Relaxed structures from a DFT study of Zr(CH3NCH2) adsorbed on Si-terminated ZrSi2(021) (axes c < a < b)

They can include metastable forms and reference structures, such as a clean host or a free molecule. Learned potentials proposed many of the starting structures, and made any amorphous part.

A slab (C2H5NSi36Zr19), relaxed in rev-vdW-DF2 with the first 30 atoms held:
63
Lattice="9.9472 0 0 -3.7619 9.2084 0 0 0 27.5" pbc="T T F"
Si 2.498 0.55 6
Si 4.559 3.619 6
Si 6.621 6.689 6
Si 7.399 1.712 6.352
Si -0.487 4.781 6.352
Si 1.575 7.851 6.352
Zr 9.669 0.187 7.045
Zr 1.783 3.256 7.045
Zr 3.845 6.326 7.045
Zr 4.782 1.242 7.301
Zr 6.844 4.311 7.301
Zr -1.041 7.381 7.301
Si -0.833 2.787 7.993
Si 1.229 5.856 7.993
Si 3.291 8.926 7.993
Si 2.007 0.879 8.345
Si 4.068 3.949 8.345
Si 6.13 7.018 8.345
Si 5.917 2.707 9.291
Si -1.969 5.777 9.291
Si 0.093 8.846 9.291
Si 8.756 0.8 9.642
Si 0.871 3.869 9.642
Si 2.932 6.939 9.642
Zr 3.141 2.345 10.335
Zr 5.202 5.414 10.335
Zr -2.683 8.484 10.335
Zr 6.14 0.33 10.591
Zr 8.202 3.4 10.591
Zr 0.316 6.469 10.591
Si 0.519 1.887 11.252
Si 2.568 4.95 11.277
Si 4.651 8.012 11.27
Si 5.412 3.034 11.668
Si -2.486 6.121 11.661
Si -0.428 9.203 11.67
Si 7.257 1.796 12.593
Si -0.666 4.952 12.599
Si 1.365 7.953 12.584
Si -3.591 9.174 12.891
Si 2.297 2.96 12.997
Si 4.285 5.936 13.002
Zr 6.635 4.401 13.643
Zr 4.589 1.386 13.673
Zr -1.315 7.586 13.678
Zr 3.657 8.558 13.743
Zr -0.365 2.604 13.766
Zr 1.664 5.558 13.85
Si 1.913 1.052 14.566
Si 3.882 4.04 14.568
Si 5.967 6.934 14.552
Si -0.882 5.076 14.945
Si 1.186 8.101 14.928
Si 7.165 1.861 14.978
Zr 9.652 0.072 15.688
C 5.723 6.898 16.584
H 4.762 6.36 16.706
H 6.562 6.234 16.872
N 5.769 8.149 17.349
C 5.789 7.974 18.782
H 6.658 7.367 19.101
H 4.875 7.458 19.133
H 5.847 8.953 19.278

A slab (C2H5NSi36Zr19), relaxed in rev-vdW-DF2 with the first 30 atoms held:
63
Lattice="9.9472 0 0 -3.7619 9.2084 0 0 0 27.5" pbc="T T F"
Si 2.498 0.55 6
Si 4.559 3.619 6
Si 6.621 6.689 6
Si 7.399 1.712 6.352
Si -0.487 4.781 6.352
Si 1.575 7.851 6.352
Zr 9.669 0.187 7.045
Zr 1.783 3.256 7.045
Zr 3.845 6.326 7.045
Zr 4.782 1.242 7.301
Zr 6.844 4.311 7.301
Zr -1.041 7.381 7.301
Si -0.833 2.787 7.993
Si 1.229 5.856 7.993
Si 3.291 8.926 7.993
Si 2.007 0.879 8.345
Si 4.068 3.949 8.345
Si 6.13 7.018 8.345
Si 5.917 2.707 9.291
Si -1.969 5.777 9.291
Si 0.093 8.846 9.291
Si 8.756 0.8 9.642
Si 0.871 3.869 9.642
Si 2.932 6.939 9.642
Zr 3.141 2.345 10.335
Zr 5.202 5.414 10.335
Zr -2.683 8.484 10.335
Zr 6.14 0.33 10.591
Zr 8.202 3.4 10.591
Zr 0.316 6.469 10.591
Si 0.52 1.876 11.265
Si 2.571 4.954 11.285
Si 4.645 8.018 11.265
Si 5.423 3.039 11.674
Si -2.494 6.124 11.676
Si -0.427 9.201 11.675
Si 7.269 1.8 12.575
Si -0.66 4.928 12.599
Si 1.373 7.956 12.6
Si 2.3 2.951 13.012
Si 4.324 5.964 13.013
Si -3.582 9.088 12.962
Zr 4.595 1.394 13.659
Zr 6.634 4.427 13.66
Zr -1.294 7.551 13.684
Zr -0.378 2.557 13.765
Zr 3.676 8.593 13.765
Zr 1.676 5.556 13.873
Si 1.928 1.042 14.563
Si 3.912 4.054 14.567
Si 5.948 7.031 14.565
Si -0.864 5.026 14.948
Si 1.205 8.108 14.949
Si 7.168 1.864 15.088
Zr 9.612 0.23 15.766
C 7.301 1.801 17.034
N 8.503 1.024 17.317
H 7.377 2.832 17.44
H 6.393 1.327 17.463
C 8.813 0.905 18.731
H 9.735 0.313 18.88
H 8.973 1.897 19.194
H 7.998 0.4 19.283

A slab (C2H5NSi36Zr19), relaxed in rev-vdW-DF2 with the first 30 atoms held:
63
Lattice="9.9472 0 0 -3.7619 9.2084 0 0 0 27.5" pbc="T T F"
Si 2.498 0.55 6
Si 4.559 3.619 6
Si 6.621 6.689 6
Si 7.399 1.712 6.352
Si -0.487 4.781 6.352
Si 1.575 7.851 6.352
Zr 9.669 0.187 7.045
Zr 1.783 3.256 7.045
Zr 3.845 6.326 7.045
Zr 4.782 1.242 7.301
Zr 6.844 4.311 7.301
Zr -1.041 7.381 7.301
Si -0.833 2.787 7.993
Si 1.229 5.856 7.993
Si 3.291 8.926 7.993
Si 2.007 0.879 8.345
Si 4.068 3.949 8.345
Si 6.13 7.018 8.345
Si 5.917 2.707 9.291
Si -1.969 5.777 9.291
Si 0.093 8.846 9.291
Si 8.756 0.8 9.642
Si 0.871 3.869 9.642
Si 2.932 6.939 9.642
Zr 3.141 2.345 10.335
Zr 5.202 5.414 10.335
Zr -2.683 8.484 10.335
Zr 6.14 0.33 10.591
Zr 8.202 3.4 10.591
Zr 0.316 6.469 10.591
Si 0.516 1.88 11.298
Si 2.581 4.947 11.255
Si 4.629 8.019 11.273
Si 5.408 3.061 11.661
Si -2.463 6.092 11.658
Si -0.414 9.184 11.65
Si 7.214 1.819 12.607
Si -0.616 4.843 12.588
Si 1.4 8.008 12.596
Si 2.228 3.025 12.892
Si 4.37 6.032 12.984
Si -3.596 9.002 13.007
Zr -1.239 7.455 13.613
Zr 4.526 1.446 13.657
Zr 6.668 4.455 13.655
Zr -0.445 2.408 13.85
Zr 1.699 5.645 13.754
Zr 3.714 8.613 13.844
Si 1.938 0.765 14.451
Si 4.021 4.161 14.589
Si 5.949 7.104 14.568
Si 6.936 1.954 14.939
Si 1.183 8.125 14.94
Si -0.729 4.987 14.985
Zr 1.78 3.202 15.59
H 9.351 0.938 15.942
N 1.524 1.08 16.215
C 0.189 1.639 16.275
H 3.159 0.175 17.188
H -0.079 2.014 17.284
C 2.096 0.386 17.372
H -2.199 8.644 17.544
H 2.001 1.012 18.275

A slab (C2H5NSi36Zr19), relaxed in rev-vdW-DF2 with the first 30 atoms held:
63
Lattice="9.9472 0 0 -3.7619 9.2084 0 0 0 27.5" pbc="T T F"
Si 2.498 0.55 6
Si 4.559 3.619 6
Si 6.621 6.689 6
Si 7.399 1.712 6.352
Si -0.487 4.781 6.352
Si 1.575 7.851 6.352
Zr 9.669 0.187 7.045
Zr 1.783 3.256 7.045
Zr 3.845 6.326 7.045
Zr 4.782 1.242 7.301
Zr 6.844 4.311 7.301
Zr -1.041 7.381 7.301
Si -0.833 2.787 7.993
Si 1.229 5.856 7.993
Si 3.291 8.926 7.993
Si 2.007 0.879 8.345
Si 4.068 3.949 8.345
Si 6.13 7.018 8.345
Si 5.917 2.707 9.291
Si -1.969 5.777 9.291
Si 0.093 8.846 9.291
Si 8.756 0.8 9.642
Si 0.871 3.869 9.642
Si 2.932 6.939 9.642
Zr 3.141 2.345 10.335
Zr 5.202 5.414 10.335
Zr -2.683 8.484 10.335
Zr 6.14 0.33 10.591
Zr 8.202 3.4 10.591
Zr 0.316 6.469 10.591
Si 0.515 1.88 11.303
Si 2.576 4.944 11.267
Si 4.634 8.02 11.276
Si -2.461 6.093 11.649
Si 5.412 3.052 11.671
Si -0.408 9.188 11.656
Si 7.231 1.809 12.605
Si -0.605 4.845 12.571
Si 1.408 7.999 12.605
Si 2.213 3.016 12.883
Si 4.371 6.038 12.973
Si -3.588 9.025 12.979
Zr -1.239 7.468 13.594
Zr 4.511 1.449 13.69
Zr 6.689 4.456 13.654
Zr 1.701 5.621 13.781
Zr -0.445 2.438 13.886
Zr 3.727 8.617 13.855
Si 1.92 0.708 14.527
Si 5.96 7.091 14.541
Si 4.068 4.182 14.569
Si 6.946 1.938 14.94
Si -0.763 5.054 14.94
Si 1.187 8.12 14.949
Zr 1.909 3.081 15.578
H 0.244 0.023 16.088
N 0.093 2.152 16.23
C 0.874 0.926 16.267
H 1.421 0.757 17.222
C -0.728 2.382 17.415
H -1.208 3.369 17.35
H 8.425 1.617 17.498
H -0.12 2.339 18.34

A slab (C2H5NSi36Zr19), relaxed in rev-vdW-DF2 with the first 30 atoms held:
63
Lattice="9.9472 0 0 -3.7619 9.2084 0 0 0 27.5" pbc="T T F"
Si 2.498 0.55 6
Si 4.559 3.619 6
Si 6.621 6.689 6
Si 7.399 1.712 6.352
Si -0.487 4.781 6.352
Si 1.575 7.851 6.352
Zr 9.669 0.187 7.045
Zr 1.783 3.256 7.045
Zr 3.845 6.326 7.045
Zr 4.782 1.242 7.301
Zr 6.844 4.311 7.301
Zr -1.041 7.381 7.301
Si -0.833 2.787 7.993
Si 1.229 5.856 7.993
Si 3.291 8.926 7.993
Si 2.007 0.879 8.345
Si 4.068 3.949 8.345
Si 6.13 7.018 8.345
Si 5.917 2.707 9.291
Si -1.969 5.777 9.291
Si 0.093 8.846 9.291
Si 8.756 0.8 9.642
Si 0.871 3.869 9.642
Si 2.932 6.939 9.642
Zr 3.141 2.345 10.335
Zr 5.202 5.414 10.335
Zr -2.683 8.484 10.335
Zr 6.14 0.33 10.591
Zr 8.202 3.4 10.591
Zr 0.316 6.469 10.591
Si 0.516 1.892 11.304
Si 2.584 4.956 11.262
Si 4.634 8.026 11.281
Si 5.41 3.062 11.662
Si -2.467 6.102 11.667
Si -0.431 9.192 11.655
Si 7.219 1.822 12.606
Si -0.624 4.853 12.586
Si 1.394 7.998 12.586
Si 2.239 2.954 12.953
Si 4.352 6.019 12.998
Si -3.573 9.047 12.999
Zr 4.53 1.419 13.637
Zr -1.257 7.503 13.631
Zr 6.662 4.455 13.674
Zr 1.689 5.623 13.774
Zr -0.454 2.417 13.947
Zr 3.719 8.615 13.854
Si 1.932 0.872 14.479
Si 3.981 4.134 14.562
Si 5.959 7.148 14.554
Si 6.923 1.929 14.936
Si -0.765 5.027 14.949
Si 1.191 8.114 14.928
Zr 1.756 3.132 15.817
H 9.489 1.028 16.54
C -0.268 2.118 16.575
H 8.751 2.651 16.844
N 0.836 2.459 17.445
H 0.723 0.851 18.8
C 0.821 1.952 18.798
H 1.75 2.226 19.319
H -0.034 2.363 19.364
